Relaxed structures from a DFT study of gaseous SiHClBr; name: bromochlorosilyl radical

They can include metastable forms and fragments. An ion may have rearranged or come apart. Learned potentials proposed many of the starting structures.

The neutral form of SiHClBr (1 Br, 1 Cl, 1 H and 1 Si atoms, doublet), relaxed in ωB97X-D3(BJ):
4
pbc="F F F"
Si -0.247 -0.451 0.027
H -1.201 0.261 0.914
Cl -0.328 0.426 -1.819
Br 1.776 -0.236 0.877

The cation of SiHClBr (1 Br, 1 Cl, 1 H and 1 Si atoms, charge +1, singlet), relaxed in ωB97X-D3(BJ):
4
pbc="F F F"
Si -0.111 0.045 0.059
H -1.202 0.5 0.922
Cl -0.385 0.057 -1.868
Br 1.698 -0.602 0.887

The anion of SiHClBr (1 Br, 1 Cl, 1 H and 1 Si atoms, charge -1, singlet), relaxed in ωB97X-D3(BJ):
4
pbc="F F F"
Si 0.789 -0.168 0.104
H 0.403 0.076 -1.352
Cl -0.115 1.718 0.797
Br -1.077 -1.625 0.452
